Relaxed structures: Fm-3m Au(111) on C2/c Y2MoO6(110)

14 cells of Au(111) on 2 of Y2MoO6(110), with [2-1-1] along [1-10]; the film is strained by +1.8% and −2.9% in the plane and +0.8% along its normal. The learned potential PET-MAD placed the film on the substrate, for up to three pairs of terminations. DFT then relaxed up to 6 Å on each side of the interface, with the rest of the substrate held and the rest of the film rigid, and the same atoms of each slab alone.

The interface (Au70Mo24O144Y48), relaxed in r2SCAN+rVV10:
286
Lattice="-2.5527 9.4926 0 -10.6698 0 0 0 0 53.76" pbc="T T F"
O -6.067 0.042 6.691
O -0.732 0.042 6.691
O -10.914 8.563 7.964
O -5.58 8.563 7.964
Mo -7.014 0.222 8.073
Mo -1.679 0.222 8.073
O -7.517 1.96 8.208
O -2.182 1.96 8.208
O -10.192 2.306 8.812
O -4.857 2.306 8.812
Y -6.689 3.81 9.142
Y -1.354 3.81 9.142
O -7.589 5.721 9.403
O -2.254 5.721 9.403
O -8.549 9.162 9.499
O -3.214 9.162 9.499
Y -12.099 7.723 9.729
Y -6.764 7.723 9.729
O -8.583 0.474 10.36
O -3.248 0.474 10.36
Mo -9.449 2.05 10.363
Mo -4.114 2.05 10.363
O -8.092 3.228 10.743
O -2.757 3.228 10.743
O -10.619 3.982 10.758
O -5.284 3.982 10.758
O -10.531 7.279 11.184
O -5.196 7.279 11.184
Y -9.062 5.585 11.3
Y -3.727 5.585 11.3
O -10.664 1.558 11.613
O -5.329 1.558 11.613
O -7.875 7.543 11.677
O -2.541 7.543 11.677
Y -9.337 9.137 11.772
Y -4.002 9.137 11.772
Y -6.271 3.428 12.765
Y -0.936 3.428 12.765
O -7.791 1.56 12.866
O -2.456 1.56 12.866
O -7.716 5.009 12.94
O -2.381 5.009 12.94
O -10.375 5.25 13.248
O -5.04 5.25 13.248
Y -11.772 6.965 13.241
Y -6.437 6.965 13.241
O -10.375 8.705 13.733
O -5.04 8.705 13.733
O -12.954 9.393 13.83
O -7.62 9.393 13.83
Mo -9.002 1.016 14.101
Mo -3.667 1.016 14.101
O -9.817 2.619 14.185
O -4.483 2.619 14.185
Y -8.94 4.89 14.822
Y -3.605 4.89 14.822
O -7.838 6.862 15.04
O -2.503 6.862 15.04
O -7.15 3.265 15.097
O -1.815 3.265 15.097
Y -9.107 8.601 15.54
Y -3.772 8.601 15.54
O -10.594 6.725 15.722
O -5.259 6.725 15.722
O -8.361 0.779 15.756
O -3.026 0.779 15.756
O -5.693 1.174 16.313
O -0.358 1.174 16.313
O -10.443 4.162 16.532
O -5.108 4.162 16.532
Mo -6.335 2.814 16.636
Mo -1 2.814 16.636
Mo -11.993 6.612 16.864
Mo -6.658 6.612 16.864
O -7.885 5.264 16.969
O -2.55 5.264 16.969
O -12.634 8.252 17.187
O -7.3 8.252 17.187
O -9.967 8.647 17.745
O -4.632 8.647 17.745
O -7.734 2.701 17.779
O -2.399 2.701 17.779
Y -9.221 0.825 17.961
Y -3.886 0.825 17.961
O -11.178 6.161 18.404
O -5.843 6.161 18.404
O -10.489 2.564 18.46
O -5.155 2.564 18.46
Y -9.387 4.536 18.678
Y -4.053 4.536 18.678
O -8.51 6.807 19.316
O -3.176 6.807 19.316
Mo -9.325 8.409 19.399
Mo -3.991 8.409 19.399
O -5.373 0.032 19.671
O -0.039 0.032 19.671
O -7.953 0.72 19.768
O -2.618 0.72 19.768
O -7.936 4.183 20.244
O -2.601 4.183 20.244
Y -6.554 2.458 20.265
Y -1.219 2.458 20.265
O -10.604 4.416 20.572
O -5.269 4.416 20.572
O -10.553 7.864 20.637
O -5.218 7.864 20.637
Y -12.055 6.01 20.758
Y -6.72 6.01 20.758
Y -9.055 0.274 21.7
Y -3.72 0.274 21.7
O -7.775 7.912 21.822
O -2.44 7.912 21.822
O -10.506 1.868 21.886
O -5.171 1.868 21.886
O -7.839 2.1 22.214
O -2.504 2.1 22.214
Y -9.221 3.826 22.194
Y -3.886 3.826 22.194
O -7.822 5.563 22.691
O -2.487 5.563 22.691
O -10.402 6.251 22.787
O -5.067 6.251 22.787
Mo -9.002 7.367 23.059
Mo -3.667 7.367 23.059
O -9.817 8.97 23.143
O -4.483 8.97 23.143
Y -6.388 1.748 23.78
Y -1.053 1.748 23.78
O -10.62 3.72 23.998
O -5.286 3.72 23.998
O -9.932 0.123 24.054
O -4.597 0.123 24.054
Y -11.889 5.459 24.497
Y -6.554 5.459 24.497
O -8.041 3.583 24.679
O -2.706 3.583 24.679
O -8.361 7.129 24.713
O -3.026 7.129 24.713
O -11.028 7.525 25.271
O -5.693 7.525 25.271
O -7.89 1.02 25.489
O -2.555 1.02 25.489
Mo -11.67 9.164 25.594
Mo -6.335 9.164 25.594
Mo -9.44 3.47 25.822
Mo -4.105 3.47 25.822
O -10.668 2.122 25.927
O -5.333 2.122 25.927
O -10.082 5.11 26.145
O -4.747 5.11 26.145
O -7.414 5.505 26.703
O -2.079 5.505 26.703
O -13.069 9.051 26.737
O -7.734 9.051 26.737
Y -9.221 7.175 26.918
Y -3.886 7.175 26.918
O -8.625 3.019 27.362
O -3.29 3.019 27.362
O -10.489 8.915 27.418
O -5.155 8.915 27.418
Y -6.835 1.394 27.636
Y -1.5 1.394 27.636
O -11.293 3.665 28.273
O -5.958 3.665 28.273
Mo -6.773 5.267 28.357
Mo -1.438 5.267 28.357
O -10.708 6.383 28.628
O -5.373 6.383 28.628
O -7.953 7.071 28.725
O -2.618 7.071 28.725
O -10.751 1.06 29.234
O -5.417 1.06 29.236
Y -11.914 8.837 29.209
Y -6.58 8.836 29.211
O -8.072 1.285 29.518
O -2.736 1.286 29.52
O -8.003 4.715 29.582
O -2.661 4.715 29.588
Y -4.187 2.848 29.763
Y -9.521 2.85 29.758
Y -9.031 6.628 30.619
Y -3.701 6.625 30.612
O -10.477 8.248 30.747
O -5.145 8.252 30.746
O -10.53 4.713 30.832
O -5.201 4.701 30.821
Y -6.744 0.71 31.179
Y -1.411 0.708 31.178
O -2.495 8.49 31.245
O -7.828 8.492 31.254
O -10.527 2.305 31.784
O -5.187 2.297 31.79
O -7.741 3.028 31.792
O -2.411 3.034 31.811
Mo -11.707 4.21 32.119
Mo -6.376 4.213 32.115
O -7.271 5.8 32.118
O -1.95 5.788 32.141
Y -11.595 8.059 32.667
Y -6.252 8.056 32.672
O -9.812 6.597 32.79
O -4.471 6.587 32.755
O -8.214 0.535 33.016
O -2.874 0.535 33.013
Y -9.154 2.393 33.483
Y -3.821 2.394 33.492
O -10.949 4.031 33.672
O -5.606 4.037 33.661
O -8.271 4.338 34.197
Mo -8.787 6.057 34.185
Mo -3.459 6.078 34.171
O -2.977 4.35 34.266
O -2.156 7.253 34.436
O -7.5 7.25 34.451
O -4.634 6.402 35.385
O -9.923 6.277 35.464
Au -4.011 1.343 36.998
Au -6.871 0.68 37.138
Au -1.137 1.966 37.063
Au -8.962 2.632 37.068
Au -6.051 3.305 37.18
Au -12.33 9.48 37.176
Au -3.175 3.984 37.27
Au -11.028 4.617 37.335
Au -7.359 8.15 37.295
Au -4.51 8.83 37.299
Au -8.1 5.291 37.408
Au -2.349 6.726 37.397
Au -10.25 7.531 37.431
Au -5.354 6.044 37.477
Au -8.436 1.02 39.63
Au -5.557 1.685 39.631
Au -2.698 2.341 39.635
Au -10.498 3.018 39.649
Au -0.639 0.362 39.657
Au -7.643 3.674 39.669
Au -4.783 4.373 39.678
Au -1.937 5.059 39.686
Au -9.754 5.753 39.689
Au -6.898 6.453 39.717
Au -4.004 7.148 39.697
Au -11.82 7.836 39.713
Au -8.933 8.508 39.682
Au -6.074 9.178 39.665
Au -5.121 0.045 42.034
Au -2.255 0.723 42.034
Au -10.058 1.401 42.034
Au -7.192 2.079 42.034
Au -4.326 2.757 42.034
Au -1.46 3.435 42.034
Au -9.263 4.114 42.034
Au -6.397 4.792 42.034
Au -3.531 5.47 42.034
Au -11.335 6.148 42.034
Au -8.468 6.826 42.034
Au -5.602 7.504 42.034
Au -2.736 8.182 42.034
Au -10.54 8.86 42.034
Au -6.758 0.491 44.425
Au -3.892 1.169 44.425
Au -1.026 1.847 44.425
Au -8.829 2.525 44.425
Au -5.963 3.203 44.425
Au -3.097 3.881 44.425
Au -10.901 4.559 44.425
Au -8.034 5.237 44.425
Au -5.168 5.915 44.425
Au -2.302 6.593 44.425
Au -10.106 7.271 44.425
Au -7.24 7.949 44.425
Au -4.373 8.627 44.425
Au -12.177 9.306 44.425
Au -0.591 0.262 46.877
Au -8.395 0.94 46.877
Au -5.528 1.618 46.877
Au -2.662 2.296 46.877
Au -10.466 2.974 46.877
Au -7.6 3.652 46.877
Au -4.733 4.33 46.877
Au -1.867 5.008 46.877
Au -9.671 5.686 46.877
Au -6.805 6.364 46.877
Au -3.938 7.043 46.877
Au -11.742 7.721 46.877
Au -8.876 8.399 46.877
Au -6.01 9.077 46.877

The strained slab of Fm-3m Au(111) alone (Au70), relaxed in r2SCAN+rVV10:
70
Lattice="-2.5527 9.4926 0 -10.6698 0 0 0 0 23.04" pbc="T T F"
Au -6.872 0.671 6.754
Au -4.006 1.349 6.754
Au -1.14 2.027 6.753
Au -8.943 2.705 6.754
Au -6.077 3.383 6.754
Au -3.211 4.061 6.753
Au -11.015 4.739 6.753
Au -8.148 5.418 6.754
Au -5.282 6.095 6.754
Au -2.416 6.774 6.754
Au -10.22 7.452 6.754
Au -7.353 8.13 6.754
Au -4.487 8.808 6.754
Au -12.291 9.486 6.754
Au -0.672 0.406 9.163
Au -8.475 1.084 9.163
Au -5.609 1.762 9.163
Au -2.743 2.44 9.163
Au -10.546 3.118 9.163
Au -7.68 3.796 9.163
Au -4.814 4.475 9.163
Au -1.948 5.152 9.163
Au -9.751 5.83 9.163
Au -6.885 6.508 9.163
Au -4.019 7.187 9.163
Au -11.823 7.865 9.163
Au -8.957 8.543 9.163
Au -6.09 9.221 9.163
Au -5.154 0.134 11.523
Au -2.288 0.812 11.523
Au -10.092 1.49 11.523
Au -7.226 2.168 11.523
Au -4.359 2.846 11.523
Au -1.493 3.524 11.523
Au -9.297 4.202 11.523
Au -6.431 4.88 11.523
Au -3.564 5.558 11.523
Au -11.368 6.237 11.523
Au -8.502 6.915 11.523
Au -5.636 7.593 11.523
Au -2.77 8.271 11.523
Au -10.573 8.949 11.523
Au -6.792 0.58 13.914
Au -3.925 1.258 13.914
Au -1.059 1.936 13.914
Au -8.863 2.614 13.914
Au -5.997 3.292 13.914
Au -3.131 3.97 13.914
Au -10.934 4.648 13.914
Au -8.068 5.326 13.914
Au -5.202 6.004 13.914
Au -2.336 6.682 13.914
Au -10.139 7.36 13.914
Au -7.273 8.038 13.914
Au -4.407 8.716 13.914
Au -12.211 9.394 13.914
Au -0.624 0.351 16.367
Au -8.428 1.029 16.367
Au -5.562 1.707 16.367
Au -2.696 2.385 16.367
Au -10.499 3.063 16.367
Au -7.633 3.741 16.367
Au -4.767 4.419 16.367
Au -1.901 5.097 16.367
Au -9.704 5.775 16.367
Au -6.838 6.453 16.367
Au -3.972 7.131 16.367
Au -11.776 7.809 16.367
Au -8.909 8.488 16.367
Au -6.043 9.166 16.367

The interface (Au70Mo24O144Y48), relaxed in r2SCAN+rVV10:
286
Lattice="-2.5527 9.4926 0 -10.6698 0 0 0 0 56" pbc="T T F"
O -9.568 6.336 7.092
O -4.233 6.336 7.092
O -7.689 4.638 8.223
O -2.354 4.638 8.223
Mo -8.709 6.09 8.521
Mo -3.374 6.09 8.521
O -7.83 7.618 8.832
O -2.495 7.618 8.832
O -10.105 2.145 9.675
O -4.77 2.145 9.675
O -10.12 5.852 9.759
O -4.786 5.852 9.759
Y -11.619 4.056 9.902
Y -6.284 4.056 9.902
Y -11.776 7.567 10.645
Y -6.441 7.567 10.645
O -7.418 5.647 10.675
O -2.083 5.647 10.675
O -8.43 0.332 11.076
O -3.095 0.332 11.076
Mo -9.295 1.951 11.207
Mo -3.96 1.951 11.207
O -7.794 2.977 11.334
O -2.459 2.977 11.334
O -10.331 3.776 11.737
O -4.996 3.776 11.737
Y -9.046 5.587 12.158
Y -3.711 5.587 12.158
O -10.391 7.307 12.266
O -5.056 7.307 12.266
O -7.74 7.685 12.428
O -2.405 7.685 12.428
O -10.506 1.38 12.47
O -5.171 1.38 12.47
Y -9.283 9.163 12.774
Y -3.948 9.163 12.774
Y -11.559 3.4 13.589
Y -6.224 3.4 13.589
O -7.796 1.577 13.734
O -2.461 1.577 13.734
O -7.7 4.988 13.794
O -2.365 4.988 13.794
Y -11.762 6.944 14.118
Y -6.427 6.944 14.118
O -10.386 5.224 14.15
O -5.051 5.224 14.15
O -10.375 8.705 14.624
O -5.04 8.705 14.624
O -12.954 9.393 14.72
O -7.62 9.393 14.72
Mo -9.002 1.016 14.992
Mo -3.667 1.016 14.992
O -9.817 2.619 15.076
O -4.483 2.619 15.076
Y -8.94 4.89 15.713
Y -3.605 4.89 15.713
O -7.838 6.862 15.931
O -2.503 6.862 15.931
O -7.15 3.265 15.987
O -1.815 3.265 15.987
Y -9.107 8.601 16.43
Y -3.772 8.601 16.43
O -8.361 0.779 16.646
O -3.026 0.779 16.646
O -10.594 6.725 16.612
O -5.259 6.725 16.612
O -5.693 1.174 17.204
O -0.358 1.174 17.204
O -10.443 4.162 17.422
O -5.108 4.162 17.422
Mo -6.335 2.814 17.527
Mo -1 2.814 17.527
Mo -11.993 6.612 17.755
Mo -6.658 6.612 17.755
O -7.885 5.264 17.86
O -2.55 5.264 17.86
O -12.634 8.252 18.078
O -7.3 8.252 18.078
O -9.967 8.647 18.636
O -4.632 8.647 18.636
O -7.734 2.701 18.67
O -2.399 2.701 18.67
Y -9.221 0.825 18.852
Y -3.886 0.825 18.852
O -11.178 6.161 19.295
O -5.843 6.161 19.295
O -10.489 2.564 19.351
O -5.155 2.564 19.351
Y -9.387 4.536 19.569
Y -4.053 4.536 19.569
O -8.51 6.807 20.206
O -3.176 6.807 20.206
Mo -9.325 8.409 20.29
Mo -3.991 8.409 20.29
O -5.373 0.032 20.562
O -0.039 0.032 20.562
O -7.953 0.72 20.658
O -2.618 0.72 20.658
O -7.936 4.183 21.135
O -2.601 4.183 21.135
Y -6.554 2.458 21.155
Y -1.219 2.458 21.155
O -10.604 4.416 21.463
O -5.269 4.416 21.463
O -10.553 7.864 21.527
O -5.218 7.864 21.527
Y -12.055 6.01 21.649
Y -6.72 6.01 21.649
Y -9.055 0.274 22.591
Y -3.72 0.274 22.591
O -7.775 7.912 22.712
O -2.44 7.912 22.712
O -10.506 1.868 22.777
O -5.171 1.868 22.777
O -7.839 2.1 23.104
O -2.504 2.1 23.104
Y -9.221 3.826 23.084
Y -3.886 3.826 23.084
O -7.822 5.563 23.581
O -2.487 5.563 23.581
O -10.402 6.251 23.678
O -5.067 6.251 23.678
Mo -9.002 7.367 23.95
Mo -3.667 7.367 23.95
O -9.817 8.97 24.033
O -4.483 8.97 24.033
Y -6.388 1.748 24.671
Y -1.053 1.748 24.671
O -9.932 0.123 24.945
O -4.597 0.123 24.945
O -10.62 3.72 24.889
O -5.286 3.72 24.889
Y -11.889 5.459 25.388
Y -6.554 5.459 25.388
O -8.041 3.583 25.57
O -2.706 3.583 25.57
O -8.361 7.129 25.604
O -3.026 7.129 25.604
O -11.028 7.525 26.162
O -5.693 7.525 26.162
O -7.89 1.02 26.38
O -2.555 1.02 26.38
Mo -11.67 9.164 26.485
Mo -6.335 9.164 26.485
Mo -9.44 3.47 26.713
Mo -4.105 3.47 26.713
O -10.668 2.122 26.817
O -5.333 2.122 26.817
O -10.082 5.11 27.036
O -4.747 5.11 27.036
O -7.414 5.505 27.593
O -2.079 5.505 27.593
O -13.069 9.051 27.627
O -7.734 9.051 27.627
Y -9.221 7.175 27.809
Y -3.886 7.175 27.809
O -8.625 3.019 28.252
O -3.29 3.019 28.252
O -10.489 8.915 28.309
O -5.155 8.915 28.309
Y -6.835 1.394 28.527
Y -1.5 1.394 28.527
O -11.293 3.665 29.164
O -5.958 3.665 29.164
Mo -6.773 5.267 29.247
Mo -1.438 5.267 29.247
O -10.708 6.383 29.519
O -5.373 6.383 29.519
O -7.953 7.071 29.616
O -2.618 7.071 29.616
O -10.729 1.05 30.095
O -5.394 1.053 30.095
Y -11.896 8.826 30.114
Y -6.563 8.828 30.109
O -8.083 1.298 30.453
O -2.747 1.299 30.453
O -7.979 4.704 30.517
O -2.642 4.705 30.519
Y -9.554 2.894 30.63
Y -4.219 2.895 30.631
Y -9.037 6.603 31.458
Y -3.701 6.605 31.46
O -10.579 4.892 31.78
O -5.242 4.891 31.78
O -10.576 8.101 31.827
O -5.241 8.103 31.819
O -7.925 8.462 31.96
O -2.587 8.462 31.968
Y -6.713 0.696 32.071
Y -1.378 0.694 32.07
O -10.762 2.504 32.499
O -5.421 2.502 32.503
O -7.956 3.282 32.933
O -2.624 3.282 32.939
Mo -11.796 4.317 33.033
Mo -6.457 4.314 33.034
O -7.319 5.938 33.16
O -1.985 5.941 33.163
O -8.296 0.62 33.644
O -2.958 0.614 33.646
Y -11.884 8.191 33.584
Y -6.554 8.187 33.573
Y -9.493 2.239 34.345
O -5.658 0.447 34.389
O -0.322 0.445 34.397
Y -4.152 2.23 34.352
O -10.987 4.122 34.568
O -5.647 4.118 34.568
O -5.162 8.116 35.384
O -10.503 8.157 35.418
Mo -7.097 0.219 35.603
Mo -1.762 0.178 35.599
O -8.101 1.644 36.037
O -2.777 1.587 36.06
O -6.102 0.001 36.989
O -3.325 9.4 36.98
Au -2.992 1.417 39.236
Au -10.789 2.104 39.243
Au -7.935 2.757 39.197
Au -5.073 3.449 39.19
Au -2.193 4.114 39.189
Au -9.995 4.78 39.17
Au -7.136 5.46 39.193
Au -4.258 6.119 39.198
Au -12.05 6.805 39.209
Au -9.207 7.462 39.248
Au -6.322 8.154 39.25
Au -8.717 0.033 39.274
Au -5.835 0.735 39.289
Au -3.47 8.832 39.293
Au -10.323 0.439 41.642
Au -7.452 1.115 41.633
Au -4.588 1.79 41.629
Au -1.72 2.471 41.632
Au -9.515 3.148 41.631
Au -6.651 3.819 41.622
Au -3.783 4.495 41.627
Au -11.585 5.168 41.626
Au -8.721 5.841 41.631
Au -5.854 6.517 41.631
Au -2.99 7.203 41.622
Au -10.8 7.88 41.636
Au -7.934 8.555 41.636
Au -5.071 9.246 41.63
Au -4.118 0.128 43.992
Au -1.252 0.806 43.992
Au -9.056 1.484 43.992
Au -6.189 2.162 43.992
Au -3.323 2.84 43.992
Au -11.127 3.518 43.992
Au -8.261 4.196 43.992
Au -5.395 4.874 43.992
Au -2.528 5.552 43.992
Au -10.332 6.23 43.992
Au -7.466 6.908 43.992
Au -4.6 7.586 43.992
Au -12.403 8.264 43.992
Au -9.537 8.942 43.992
Au -5.756 0.574 46.383
Au -2.889 1.252 46.383
Au -10.693 1.93 46.383
Au -7.827 2.608 46.383
Au -4.961 3.286 46.383
Au -2.095 3.964 46.383
Au -9.898 4.642 46.383
Au -7.032 5.32 46.383
Au -4.166 5.998 46.383
Au -11.969 6.676 46.383
Au -9.103 7.354 46.383
Au -6.237 8.032 46.383
Au -3.371 8.71 46.383
Au -11.174 9.388 46.383
Au -10.258 0.345 48.835
Au -7.392 1.023 48.835
Au -4.526 1.701 48.835
Au -1.659 2.379 48.835
Au -9.463 3.057 48.835
Au -6.597 3.735 48.835
Au -3.731 4.413 48.835
Au -11.534 5.091 48.835
Au -8.668 5.769 48.835
Au -5.802 6.447 48.835
Au -2.936 7.125 48.835
Au -10.739 7.803 48.835
Au -7.873 8.481 48.835
Au -5.007 9.159 48.835
